Relaxed structures from a DFT study of B on C's site in SiC (P63mc)

They can include metastable forms and reference structures, such as a clean host or a free molecule. Learned potentials proposed many of the starting structures, and made any amorphous part.

A periodic cell (BC199Si200, charge -1), relaxed in r2SCAN:
400
Lattice="15.3893 0 0 -7.6947 13.3275 0 0 0 20.1545" pbc="T T T"
Si -0.001 0.001 0.001
Si 3.077 0.001 0.001
Si 6.16 0.004 0.005
Si 12.306 0.004 0.005
Si 1.538 2.666 0
Si 4.618 2.665 0.001
Si 7.694 2.66 0.005
Si 10.772 2.66 0.005
Si 13.848 2.665 0.001
Si -3.078 5.331 0.001
Si 0 5.331 0
Si 3.077 5.331 0
Si 6.154 5.331 0.001
Si 9.233 5.328 0.002
Si -4.617 7.997 0.001
Si -1.538 7.996 0.001
Si 1.538 7.999 0.001
Si 4.615 7.996 0.001
Si 7.694 7.997 0.001
Si -6.156 10.663 0.001
Si -3.075 10.664 0.002
Si 0.005 10.665 0.005
Si 3.072 10.665 0.005
Si 6.152 10.664 0.002
C 0.008 0 1.889
C 3.069 0 1.889
B 9.233 0 1.895
C -1.538 2.667 1.89
C 1.538 2.666 1.889
C 4.614 2.667 1.89
C 7.68 2.694 1.891
C 10.786 2.694 1.891
C -3.074 5.339 1.889
C 0 5.331 1.889
C 3.077 5.331 1.889
C 6.151 5.339 1.889
C 9.233 5.336 1.891
C -4.618 7.997 1.89
C -1.544 7.99 1.889
C 1.538 7.995 1.89
C 4.621 7.99 1.889
C 7.695 7.997 1.89
C -0.018 10.636 1.891
C 3.095 10.636 1.891
C -6.156 10.662 1.89
C -3.082 10.66 1.891
C 6.159 10.66 1.891
C -1.571 13.326 1.891
C 4.648 13.326 1.891
Si -0.001 1.777 2.518
Si 3.078 1.777 2.518
Si 6.16 1.774 2.517
Si 9.233 1.799 2.526
Si 12.306 1.774 2.517
Si -1.54 4.443 2.518
Si 1.538 4.443 2.518
Si 4.617 4.443 2.518
Si 7.688 4.449 2.518
Si 10.779 4.449 2.518
Si -3.078 7.108 2.519
Si -0.001 7.109 2.518
Si 3.078 7.109 2.518
Si 6.154 7.108 2.519
Si 9.233 7.108 2.519
Si -4.617 9.774 2.519
Si -1.541 9.765 2.518
Si 1.538 9.78 2.517
Si 4.618 9.765 2.518
Si 7.694 9.774 2.519
Si -6.156 12.44 2.519
Si -3.087 12.442 2.518
Si -0.019 12.429 2.526
Si 3.096 12.429 2.526
Si 6.164 12.442 2.518
C 0 1.777 4.416
C 3.077 1.777 4.416
C 6.157 1.776 4.419
C 9.233 1.799 4.44
C 12.309 1.776 4.419
C -1.539 4.443 4.416
C 1.538 4.443 4.415
C 4.616 4.443 4.416
C 7.692 4.448 4.417
C 10.774 4.448 4.417
C -3.079 7.108 4.417
C -0.001 7.108 4.416
C 3.077 7.108 4.416
C 6.155 7.108 4.417
C 9.233 7.109 4.416
C -4.618 9.773 4.416
C -1.542 9.77 4.417
C 1.538 9.776 4.419
C 4.619 9.77 4.417
C 7.695 9.773 4.416
C -6.156 12.439 4.417
C -3.083 12.439 4.417
C -0.019 12.429 4.44
C 3.096 12.429 4.44
C 6.16 12.439 4.417
Si -0.001 0 5.038
Si 3.077 0 5.038
Si 9.233 0 5.016
Si 1.538 2.665 5.037
Si 4.62 2.664 5.036
Si 7.697 2.669 5.042
Si 10.769 2.669 5.042
Si 13.846 2.664 5.036
Si -3.079 5.332 5.038
Si -0.001 5.332 5.037
Si 3.078 5.332 5.037
Si 6.156 5.332 5.038
Si 9.233 5.331 5.036
Si -4.617 7.997 5.037
Si -1.54 7.997 5.038
Si 1.538 8.001 5.036
Si 4.617 7.997 5.038
Si 7.694 7.997 5.037
Si -6.156 10.662 5.037
Si -3.078 10.663 5.036
Si -0.004 10.664 5.042
Si 3.081 10.664 5.042
Si 6.155 10.663 5.036
Si -1.54 13.324 5.042
Si 4.617 13.324 5.042
C 0 0.001 6.929
C 3.077 0.001 6.929
C 6.151 0.002 6.935
C 9.233 0 6.924
C 12.315 0.002 6.935
C -1.539 2.666 6.929
C 1.538 2.666 6.928
C 4.615 2.666 6.929
C 7.69 2.669 6.935
C 10.776 2.669 6.935
C -3.077 5.332 6.93
C 0 5.331 6.928
C 3.077 5.331 6.928
C 6.154 5.332 6.93
C 9.233 5.332 6.929
C -4.617 7.997 6.928
C -1.539 7.996 6.93
C 1.538 7.996 6.929
C 4.616 7.996 6.93
C 7.694 7.997 6.928
C -6.156 10.662 6.928
C -3.079 10.662 6.929
C -0.001 10.658 6.935
C 3.078 10.658 6.935
C 6.155 10.662 6.929
Si 1.538 0.889 7.558
Si 4.616 0.89 7.56
Si 7.696 0.888 7.555
Si 10.77 0.888 7.555
Si 13.85 0.89 7.56
Si -0.001 3.554 7.557
Si 3.077 3.554 7.557
Si 6.154 3.554 7.56
Si 9.233 3.553 7.558
Si 12.312 3.554 7.56
Si -1.539 6.22 7.558
Si 1.538 6.22 7.557
Si 4.616 6.22 7.558
Si 7.694 6.219 7.557
Si 10.772 6.219 7.557
Si -3.078 8.886 7.557
Si 0 8.885 7.56
Si 3.077 8.885 7.56
Si 6.155 8.886 7.557
Si 9.233 8.885 7.557
Si -4.617 11.551 7.557
Si -1.539 11.551 7.558
Si 1.538 11.553 7.555
Si 4.615 11.551 7.558
Si 7.694 11.551 7.557
C 1.538 0.889 9.455
C 4.615 0.89 9.456
C 7.694 0.889 9.454
C 10.772 0.889 9.454
C 13.851 0.89 9.456
C 0 3.555 9.454
C 3.077 3.555 9.454
C 6.154 3.555 9.456
C 9.233 3.555 9.455
C 12.313 3.555 9.456
C -1.539 6.22 9.455
C 1.538 6.219 9.454
C 4.616 6.22 9.455
C 7.694 6.22 9.454
C 10.772 6.22 9.454
C -3.078 8.885 9.454
C 0 8.884 9.456
C 3.077 8.884 9.456
C 6.155 8.885 9.454
C 9.233 8.885 9.454
C -4.618 11.551 9.454
C -1.54 11.551 9.455
C 1.538 11.551 9.454
C 4.617 11.551 9.455
C 7.694 11.551 9.454
Si 0 0.001 10.077
Si 3.077 0.001 10.077
Si 6.155 0.001 10.076
Si 9.233 0 10.075
Si 12.311 0.001 10.076
Si -1.539 2.666 10.078
Si 1.538 2.666 10.077
Si 4.616 2.666 10.078
Si 7.694 2.666 10.076
Si 10.772 2.666 10.076
Si -3.078 5.331 10.077
Si 0 5.331 10.077
Si 3.077 5.331 10.077
Si 6.155 5.331 10.077
Si 9.233 5.331 10.076
Si -4.617 7.997 10.076
Si -1.539 7.996 10.077
Si 1.538 7.996 10.078
Si 4.616 7.996 10.077
Si 7.694 7.997 10.076
Si -6.156 10.663 10.076
Si -3.078 10.662 10.076
Si 0 10.662 10.076
Si 3.077 10.662 10.076
Si 6.155 10.662 10.076
C 0 0 11.966
C 3.077 0 11.966
C 6.155 0 11.965
C 9.233 0 11.965
C 12.311 0 11.965
C -1.539 2.666 11.967
C 1.538 2.666 11.966
C 4.616 2.666 11.967
C 7.694 2.666 11.965
C 10.772 2.666 11.965
C -3.078 5.332 11.966
C 0 5.331 11.966
C 3.077 5.331 11.966
C 6.155 5.332 11.966
C 9.233 5.332 11.965
C -4.617 7.997 11.966
C -1.54 7.996 11.966
C 1.538 7.996 11.967
C 4.617 7.996 11.966
C 7.694 7.997 11.966
C -6.156 10.662 11.966
C -3.079 10.662 11.965
C -0.001 10.662 11.965
C 3.078 10.662 11.965
C 6.156 10.662 11.965
Si 0 1.777 12.597
Si 3.077 1.777 12.597
Si 6.155 1.777 12.596
Si 9.233 1.777 12.596
Si 12.311 1.777 12.596
Si -1.54 4.443 12.597
Si 1.538 4.443 12.597
Si 4.616 4.443 12.597
Si 7.694 4.443 12.596
Si 10.772 4.443 12.596
Si -3.079 7.109 12.597
Si -0.001 7.108 12.597
Si 3.077 7.108 12.597
Si 6.155 7.109 12.597
Si 9.233 7.108 12.597
Si -4.617 9.774 12.597
Si -1.54 9.774 12.596
Si 1.538 9.774 12.596
Si 4.617 9.774 12.596
Si 7.694 9.774 12.597
Si -6.156 12.439 12.597
Si -3.079 12.439 12.596
Si 0 12.439 12.596
Si 3.077 12.439 12.596
Si 6.156 12.439 12.596
C 0 1.777 14.492
C 3.077 1.777 14.492
C 6.155 1.778 14.49
C 9.233 1.778 14.489
C 12.311 1.778 14.49
C -1.54 4.443 14.492
C 1.538 4.443 14.492
C 4.616 4.443 14.492
C 7.694 4.445 14.49
C 10.772 4.445 14.49
C -3.079 7.109 14.492
C -0.001 7.108 14.492
C 3.078 7.108 14.492
C 6.156 7.109 14.492
C 9.233 7.109 14.492
C -4.618 9.774 14.492
C -1.541 9.773 14.49
C 1.538 9.774 14.49
C 4.618 9.773 14.49
C 7.694 9.774 14.492
C -6.156 12.439 14.492
C -3.08 12.439 14.49
C -0.001 12.439 14.489
C 3.078 12.439 14.489
C 6.157 12.439 14.49
Si -0.001 0 15.116
Si 3.077 0 15.116
Si 6.154 -0.001 15.114
Si 9.233 0 15.115
Si 12.312 -0.001 15.114
Si -1.54 2.665 15.116
Si 1.538 2.666 15.117
Si 4.617 2.665 15.116
Si 7.695 2.667 15.114
Si 10.771 2.667 15.114
Si -3.079 5.332 15.116
Si -0.001 5.332 15.117
Si 3.078 5.332 15.117
Si 6.156 5.332 15.116
Si 9.233 5.331 15.116
Si -4.617 7.997 15.117
Si -1.54 7.997 15.116
Si 1.538 7.998 15.116
Si 4.617 7.997 15.116
Si 7.694 7.997 15.117
Si -6.156 10.662 15.117
Si -3.078 10.662 15.116
Si -0.002 10.662 15.114
Si 3.079 10.662 15.114
Si 6.155 10.662 15.116
C 0 0 17.004
C 3.077 0 17.004
C 9.233 0 16.998
C -1.54 2.666 17.003
C 1.538 2.666 17.004
C 4.616 2.666 17.003
C 7.694 2.67 16.997
C 10.772 2.67 16.997
C -3.078 5.332 17.004
C 0 5.331 17.004
C 3.077 5.331 17.004
C 6.155 5.332 17.004
C 9.233 5.332 17.004
C -4.617 7.997 17.005
C -1.54 7.997 17.004
C 1.538 7.997 17.003
C 4.617 7.997 17.004
C 7.694 7.997 17.005
C -6.156 10.662 17.005
C -3.079 10.662 17.004
C -0.004 10.66 16.997
C 3.08 10.66 16.997
C 6.155 10.662 17.004
C -1.543 13.326 16.997
C 4.62 13.326 16.997
Si 1.538 0.888 17.636
Si 4.617 0.888 17.637
Si 7.69 0.892 17.629
Si 10.777 0.892 17.63
Si 13.849 0.888 17.637
Si -0.001 3.554 17.636
Si 3.078 3.554 17.636
Si 6.156 3.554 17.637
Si 9.233 3.552 17.637
Si 12.31 3.554 17.637
Si -1.54 6.22 17.636
Si 1.538 6.221 17.636
Si 4.617 6.22 17.636
Si 7.694 6.219 17.637
Si 10.772 6.219 17.637
Si -3.078 8.886 17.637
Si -0.001 8.887 17.637
Si 3.078 8.887 17.637
Si 6.155 8.886 17.637
Si 9.233 8.885 17.637
Si 1.538 11.546 17.63
Si -4.617 11.551 17.637
Si -1.538 11.552 17.637
Si 4.614 11.552 17.637
Si 7.694 11.551 17.637
C 1.538 0.889 19.53
C 4.614 0.889 19.529
C 7.681 0.896 19.504
C 10.785 0.896 19.504
C 13.852 0.889 19.529
C 0 3.555 19.531
C 3.077 3.555 19.531
C 6.154 3.557 19.529
C 9.233 3.554 19.531
C 12.312 3.557 19.529
C -1.539 6.22 19.53
C 1.538 6.22 19.531
C 4.616 6.22 19.53
C 7.694 6.22 19.531
C 10.772 6.22 19.531
C -3.079 8.885 19.531
C -0.002 8.883 19.529
C 3.079 8.883 19.529
C 6.155 8.885 19.531
C 9.233 8.885 19.532
C 1.538 11.536 19.504
C -4.617 11.551 19.531
C -1.539 11.551 19.531
C 4.616 11.551 19.531
C 7.694 11.551 19.531
Si 9.233 0 20.14
